Relaxed structures: P-4m2 CdZnTe2(100) [zincblende (110)] on R-3m Sr3V2O8(01-12)

3 cells of CdZnTe2(100) on 2 of Sr3V2O8(01-12), with [011] along [01-1-1]; the film is strained by +2.3% and −4.3% in the plane and +1.4% along its normal. The learned potential PET-MAD placed the film on the substrate, for up to three pairs of terminations. DFT then relaxed up to 6 Å on each side of the interface, with the rest of the substrate held and the rest of the film rigid, and the same atoms of each slab alone.

The interface (15 Cd, 80 O, 30 Sr, 30 Te, 20 V and 15 Zn atoms), relaxed in r2SCAN+rVV10:
190
Lattice="0 7.4446 0 -11.1574 0 0 0 0 57.6" pbc="T T F"
O -8.801 3.592 6.819
O -3.222 3.592 6.819
Sr -11.073 2.872 7.467
Sr -5.494 2.872 7.467
O -8.991 6.242 7.589
O -3.412 6.242 7.589
V -8.491 4.714 8.044
V -2.912 4.714 8.044
O -6.817 4.606 8.595
O -1.238 4.606 8.595
O -6.856 1.289 8.861
O -1.278 1.289 8.861
O -9.764 1.445 8.98
O -4.185 1.445 8.98
Sr -10.907 6.611 9.173
Sr -5.328 6.611 9.173
O -9.602 4.329 9.337
O -4.024 4.329 9.337
V -8.291 1.159 9.794
V -2.712 1.159 9.794
O -8.421 7.092 10.571
O -2.842 7.092 10.571
Sr -11.126 2.866 10.818
Sr -5.547 2.866 10.818
O -8.171 2.357 11.017
O -2.592 2.357 11.017
O -5.645 5.377 11.359
O -0.066 5.377 11.359
Sr -8.354 4.875 11.602
Sr -2.775 4.875 11.602
O -11.12 0.682 11.832
O -5.541 0.682 11.832
V -5.579 6.603 12.558
V 0 6.603 12.558
O -9.762 3.368 13.216
O -6.974 3.368 13.216
O -4.183 3.368 13.216
O -1.395 3.368 13.216
Sr -8.368 1.174 13.377
Sr -2.789 1.174 13.377
O -9.762 6.424 13.537
O -6.974 6.424 13.537
O -4.183 6.424 13.537
O -1.395 6.424 13.537
V -5.579 3.189 14.196
V 0 3.189 14.196
O -5.579 1.658 14.931
O 0 1.658 14.931
Sr -8.368 4.953 15.136
Sr -2.789 4.953 15.136
O -5.579 4.414 15.396
O 0 4.414 15.396
O -8.368 0.024 15.714
O -2.789 0.024 15.714
Sr -5.579 6.93 15.974
Sr 0 6.93 15.974
O -8.368 2.78 16.179
O -2.789 2.78 16.179
V -8.368 1.248 16.914
V -2.789 1.248 16.914
O -9.764 5.458 17.572
O -6.973 5.458 17.572
O -4.185 5.458 17.572
O -1.394 5.458 17.572
Sr -5.579 3.264 17.733
Sr 0 3.264 17.733
O -9.764 1.07 17.893
O -6.973 1.07 17.893
O -4.185 1.07 17.893
O -1.394 1.07 17.893
V -8.368 5.28 18.552
V -2.789 5.28 18.552
O -8.368 3.748 19.287
O -2.789 3.748 19.287
Sr -5.579 7.043 19.492
Sr 0 7.043 19.492
O -8.368 6.504 19.751
O -2.789 6.504 19.751
O -5.579 2.114 20.07
O 0 2.114 20.07
Sr -8.368 1.576 20.329
Sr -2.789 1.576 20.329
O -5.579 4.87 20.534
O 0 4.87 20.534
V -5.579 3.339 21.269
V 0 3.339 21.269
O -9.762 0.104 21.928
O -6.974 0.104 21.928
O -4.183 0.104 21.928
O -1.395 0.104 21.928
Sr -8.368 5.354 22.088
Sr -2.789 5.354 22.088
O -9.762 3.16 22.249
O -6.974 3.16 22.249
O -4.183 3.16 22.249
O -1.395 3.16 22.249
V -5.579 7.37 22.907
V 0 7.37 22.907
O -5.568 5.822 23.566
O -0.091 5.86 23.674
Sr -2.77 1.636 23.759
Sr -8.408 1.663 23.885
O -0.001 1.173 24.062
O -5.496 1.132 24.157
O -2.984 4.177 24.449
O -8.439 6.814 24.542
O -8.368 4.098 24.555
Sr -5.562 3.673 24.651
Sr -0.02 3.667 24.753
O -2.805 6.888 24.953
V -8.41 5.482 25.573
V -2.874 5.343 25.695
O -1.644 2.129 25.959
Sr -0.371 7.375 26.218
Sr -5.293 0.089 26.431
O -9.906 1.896 26.367
O -7.07 1.975 26.46
O -1.403 5.072 26.54
O -9.873 5.414 26.476
O -6.964 5.507 26.489
O -4.301 5.243 26.627
O -4.27 2.443 26.798
V -2.66 2.034 27.319
V -8.536 1.848 27.399
O -2.737 0.415 27.653
Sr -6.043 3.828 27.964
O -8.606 3.251 28.304
Sr -10.918 4.228 28.327
O -8.501 0.509 28.474
O -1.779 2.861 28.636
Te -0.425 7.228 30.096
Zn -8.932 0.049 30.301
Zn -1.843 2.057 30.407
Te -4.498 2.245 30.49
Te -7.689 5.159 30.569
Zn -5.329 4.517 31.395
Te -0.677 3.386 32.499
Cd -1.281 6.124 32.509
Cd -9.004 3.759 32.607
Te -8.206 1.096 32.673
Cd -5.454 1.097 32.842
Te -4.12 6.093 32.963
Te -4.154 2.44 34.943
Zn -1.46 2.385 34.88
Te -7.904 4.947 34.924
Zn -8.954 7.369 34.93
Te -0.451 7.382 34.891
Zn -5.229 4.832 35.007
Te -8.074 1.034 37.175
Cd -5.263 1.186 37.175
Te -0.636 3.516 37.175
Cd -8.982 3.667 37.175
Te -4.355 5.997 37.175
Cd -1.544 6.149 37.175
Zn -1.502 2.395 39.421
Te -4.174 2.462 39.42
Te -7.894 4.943 39.42
Zn -5.221 4.877 39.421
Zn -8.94 7.358 39.421
Te -0.455 7.425 39.42
Te -8.074 1.034 41.666
Cd -5.263 1.186 41.666
Te -0.636 3.516 41.666
Cd -8.982 3.667 41.666
Te -4.355 5.997 41.666
Cd -1.544 6.149 41.666
Zn -1.502 2.395 43.912
Te -4.174 2.462 43.912
Te -7.894 4.943 43.912
Zn -5.221 4.877 43.912
Zn -8.94 7.358 43.912
Te -0.455 7.425 43.912
Te -8.074 1.034 46.157
Cd -5.263 1.186 46.157
Te -0.636 3.516 46.157
Cd -8.982 3.667 46.157
Te -4.355 5.997 46.157
Cd -1.544 6.149 46.157
Te -4.142 2.463 48.383
Te -7.861 4.944 48.383
Te -0.423 7.426 48.383
Zn -1.45 2.413 48.45
Zn -5.169 4.894 48.45
Zn -8.888 7.376 48.45
Cd -5.557 0.826 50.085
Cd -9.276 3.308 50.085
Cd -1.838 5.789 50.085
Te -8.204 0.875 50.793
Te -0.765 3.357 50.793
Te -4.485 5.838 50.793

The strained slab of P-4m2 CdZnTe2(100) [zincblende (110)] alone (15 Cd, 30 Te and 15 Zn atoms), relaxed in r2SCAN+rVV10:
60
Lattice="0 7.4446 0 -11.1574 0 0 0 0 34.56" pbc="T T F"
Te -4.257 2.369 6.973
Te -7.976 4.851 6.973
Te -0.537 7.333 6.973
Zn -1.789 2.037 7.787
Zn -5.508 4.518 7.787
Zn -9.228 7 7.787
Cd -5.239 1.206 9.333
Cd -8.959 3.687 9.333
Cd -1.52 6.169 9.333
Te -8.066 1.041 9.568
Te -0.627 3.523 9.568
Te -4.346 6.004 9.568
Te -4.192 2.417 11.688
Te -7.911 4.898 11.688
Te -0.473 7.38 11.688
Zn -1.517 2.354 11.774
Zn -5.236 4.836 11.774
Zn -8.955 7.317 11.774
Te -8.072 1.023 13.969
Cd -5.261 1.175 13.968
Te -0.634 3.505 13.969
Cd -8.98 3.656 13.968
Te -4.353 5.986 13.969
Cd -1.541 6.138 13.968
Zn -1.499 2.384 16.214
Te -4.172 2.451 16.214
Te -7.891 4.932 16.214
Zn -5.218 4.866 16.214
Zn -8.938 7.348 16.214
Te -0.453 7.414 16.214
Te -8.072 1.023 18.46
Cd -5.261 1.175 18.459
Te -0.634 3.505 18.46
Cd -8.98 3.656 18.459
Te -4.353 5.986 18.46
Cd -1.541 6.138 18.459
Zn -1.499 2.384 20.705
Te -4.172 2.451 20.705
Te -7.891 4.932 20.705
Zn -5.218 4.866 20.705
Zn -8.938 7.348 20.705
Te -0.453 7.414 20.705
Te -8.072 1.023 22.951
Cd -5.261 1.175 22.95
Te -0.634 3.505 22.951
Cd -8.98 3.656 22.95
Te -4.353 5.986 22.951
Cd -1.541 6.138 22.95
Zn -1.447 2.402 25.244
Te -4.14 2.452 25.177
Te -7.859 4.933 25.177
Zn -5.166 4.883 25.244
Zn -8.886 7.365 25.244
Te -0.42 7.415 25.177
Cd -5.554 0.815 26.878
Cd -9.273 3.297 26.878
Cd -1.835 5.778 26.878
Te -8.201 0.864 27.587
Te -0.763 3.346 27.587
Te -4.482 5.827 27.587

The interface (15 Cd, 80 O, 30 Sr, 30 Te, 20 V and 15 Zn atoms), relaxed in r2SCAN+rVV10:
190
Lattice="0 7.4446 0 -11.1574 0 0 0 0 57.6" pbc="T T F"
O -8.801 3.592 6.752
O -3.222 3.592 6.752
Sr -11.073 2.872 7.401
Sr -5.494 2.872 7.401
O -8.991 6.242 7.523
O -3.412 6.242 7.523
V -8.491 4.714 7.978
V -2.912 4.714 7.978
O -6.817 4.606 8.528
O -1.238 4.606 8.528
O -6.856 1.289 8.794
O -1.278 1.289 8.794
O -9.764 1.445 8.913
O -4.185 1.445 8.913
Sr -10.907 6.611 9.106
Sr -5.328 6.611 9.106
O -9.602 4.329 9.271
O -4.024 4.329 9.271
V -8.291 1.159 9.728
V -2.712 1.159 9.728
O -8.421 7.092 10.505
O -2.842 7.092 10.505
Sr -11.126 2.866 10.752
Sr -5.547 2.866 10.752
O -8.171 2.357 10.95
O -2.592 2.357 10.95
O -5.645 5.377 11.292
O -0.066 5.377 11.292
Sr -8.354 4.875 11.535
Sr -2.775 4.875 11.535
O -11.12 0.682 11.765
O -5.541 0.682 11.765
V -5.579 6.603 12.491
V 0 6.603 12.491
O -9.762 3.368 13.15
O -6.974 3.368 13.15
O -4.183 3.368 13.15
O -1.395 3.368 13.15
Sr -8.368 1.174 13.31
Sr -2.789 1.174 13.31
O -9.762 6.424 13.471
O -6.974 6.424 13.471
O -4.183 6.424 13.471
O -1.395 6.424 13.471
V -5.579 3.189 14.129
V 0 3.189 14.129
O -5.579 1.658 14.864
O 0 1.658 14.864
Sr -8.368 4.953 15.069
Sr -2.789 4.953 15.069
O -5.579 4.414 15.329
O 0 4.414 15.329
O -8.368 0.024 15.647
O -2.789 0.024 15.647
Sr -5.579 6.93 15.907
Sr 0 6.93 15.907
O -8.368 2.78 16.112
O -2.789 2.78 16.112
V -8.368 1.248 16.847
V -2.789 1.248 16.847
O -9.764 5.458 17.506
O -6.973 5.458 17.506
O -4.185 5.458 17.506
O -1.394 5.458 17.506
Sr -5.579 3.264 17.666
Sr 0 3.264 17.666
O -9.764 1.07 17.826
O -6.973 1.07 17.826
O -4.185 1.07 17.826
O -1.394 1.07 17.826
V -8.368 5.28 18.485
V -2.789 5.28 18.485
O -8.368 3.748 19.22
O -2.789 3.748 19.22
Sr -5.579 7.043 19.425
Sr 0 7.043 19.425
O -8.368 6.504 19.685
O -2.789 6.504 19.685
O -5.579 2.114 20.003
O 0 2.114 20.003
Sr -8.368 1.576 20.263
Sr -2.789 1.576 20.263
O -5.579 4.87 20.468
O 0 4.87 20.468
V -5.579 3.339 21.203
V 0 3.339 21.203
O -9.762 0.104 21.861
O -6.974 0.104 21.861
O -4.183 0.104 21.861
O -1.395 0.104 21.861
Sr -8.368 5.354 22.022
Sr -2.789 5.354 22.022
O -9.762 3.16 22.182
O -6.974 3.16 22.182
O -4.183 3.16 22.182
O -1.395 3.16 22.182
V -5.579 7.37 22.841
V 0 7.37 22.841
O -11.151 5.821 23.488
O -5.638 5.875 23.642
Sr -8.321 1.64 23.737
Sr -2.841 1.658 23.795
O -5.576 1.183 23.971
O -0.02 1.121 24.111
O -2.552 4.125 24.441
O -8.461 4.186 24.399
Sr -11.08 3.688 24.538
Sr -5.647 3.658 24.704
O -2.972 6.838 24.691
O -8.441 6.899 24.834
V -8.414 5.39 25.625
V -2.78 5.397 25.573
O -7.119 1.995 25.956
O -4.145 2.064 26.072
Sr -5.614 7.307 26.099
Sr -10.897 0.076 26.407
O -4.247 5.051 26.392
O -9.834 2.426 26.531
O -9.845 5.238 26.547
O -6.938 5.177 26.477
O -1.368 5.436 26.544
O -1.506 1.863 27.029
V -8.28 1.978 27.21
V -3.193 1.629 27.418
O -8.51 0.402 27.65
O -3.608 0.022 27.786
Sr -0.264 3.783 27.912
Sr -5.485 4.185 28.33
O -7.593 2.93 28.515
O -3.733 2.49 28.789
Cd -3.697 0.332 30.162
Te -6.402 7.053 30.245
Te -2.526 5.128 30.384
Te -10.354 2.087 30.521
Cd -7.589 2.099 30.571
Cd -0.017 4.585 31.367
Te -6.144 3.646 32.485
Zn -3.423 3.854 32.515
Te -2.567 1.359 32.577
Zn -6.998 6.134 32.605
Zn -11.103 1.159 32.828
Te -9.737 6.319 32.841
Cd -7.218 2.512 34.84
Cd -3.555 0.085 34.857
Te -10.06 2.366 34.935
Te -2.679 4.867 34.882
Te -6.344 7.293 34.894
Cd -11.04 4.977 34.956
Zn -10.935 1.228 37.138
Te -2.45 1.294 37.137
Zn -3.497 3.709 37.138
Te -6.169 3.775 37.137
Zn -7.216 6.191 37.138
Te -9.889 6.257 37.137
Cd -3.539 0.018 39.383
Te -10.069 2.348 39.383
Cd -7.258 2.499 39.383
Te -2.631 4.829 39.383
Cd -10.977 4.981 39.383
Te -6.35 7.311 39.383
Zn -10.935 1.228 41.629
Te -2.45 1.294 41.628
Zn -3.497 3.709 41.629
Te -6.169 3.775 41.628
Zn -7.216 6.191 41.629
Te -9.889 6.257 41.628
Cd -3.539 0.018 43.874
Te -10.069 2.348 43.874
Cd -7.258 2.499 43.874
Te -2.631 4.829 43.874
Cd -10.977 4.981 43.874
Te -6.35 7.311 43.874
Zn -10.935 1.228 46.12
Te -2.45 1.294 46.119
Zn -3.497 3.709 46.12
Te -6.169 3.775 46.119
Zn -7.216 6.191 46.12
Te -9.889 6.257 46.119
Te -10.034 2.403 48.298
Te -2.596 4.885 48.298
Te -6.315 7.366 48.298
Cd -3.482 0.095 48.479
Cd -7.201 2.577 48.479
Cd -10.92 5.058 48.479
Zn -0.047 0.911 50.068
Zn -3.766 3.392 50.068
Zn -7.485 5.874 50.068
Te -2.52 1.236 50.863
Te -6.239 3.717 50.863
Te -9.958 6.199 50.863

The strained slab of P-4m2 CdZnTe2(100) [zincblende (110)] alone (15 Cd, 30 Te and 15 Zn atoms), relaxed in r2SCAN+rVV10:
60
Lattice="0 7.4446 0 -11.1574 0 0 0 0 34.56" pbc="T T F"
Te -10.222 2.175 6.976
Te -2.783 4.656 6.979
Te -6.503 7.141 6.977
Cd -7.576 2.124 7.699
Cd -0.136 4.606 7.697
Cd -3.856 7.087 7.699
Zn -10.912 1.225 9.312
Zn -3.476 3.705 9.314
Zn -7.194 6.187 9.312
Te -2.445 1.277 9.403
Te -6.162 3.757 9.404
Te -9.883 6.242 9.403
Te -10.089 2.342 11.6
Te -2.65 4.824 11.598
Te -6.368 7.301 11.599
Cd -3.561 0.017 11.651
Cd -7.279 2.496 11.651
Cd -11 4.981 11.651
Zn -10.921 1.227 13.858
Te -2.436 1.293 13.858
Zn -3.483 3.708 13.858
Te -6.155 3.774 13.858
Zn -7.202 6.19 13.858
Te -9.875 6.256 13.858
Cd -3.525 0.017 16.103
Te -10.055 2.347 16.104
Cd -7.244 2.499 16.103
Te -2.617 4.829 16.104
Cd -10.963 4.98 16.103
Te -6.336 7.31 16.104
Zn -10.921 1.227 18.349
Te -2.436 1.293 18.349
Zn -3.483 3.708 18.349
Te -6.155 3.774 18.349
Zn -7.202 6.19 18.349
Te -9.875 6.256 18.349
Cd -3.525 0.017 20.594
Te -10.055 2.347 20.595
Cd -7.244 2.499 20.594
Te -2.617 4.829 20.595
Cd -10.963 4.98 20.594
Te -6.336 7.31 20.595
Zn -10.921 1.227 22.84
Te -2.436 1.293 22.84
Zn -3.483 3.708 22.84
Te -6.155 3.774 22.84
Zn -7.202 6.19 22.84
Te -9.875 6.256 22.84
Te -10.02 2.402 25.018
Te -2.582 4.884 25.018
Te -6.301 7.365 25.018
Cd -3.468 0.094 25.199
Cd -7.187 2.576 25.199
Cd -10.906 5.057 25.199
Zn -0.033 0.91 26.789
Zn -3.752 3.392 26.789
Zn -7.471 5.873 26.789
Te -2.506 1.235 27.583
Te -6.225 3.717 27.583
Te -9.944 6.198 27.583
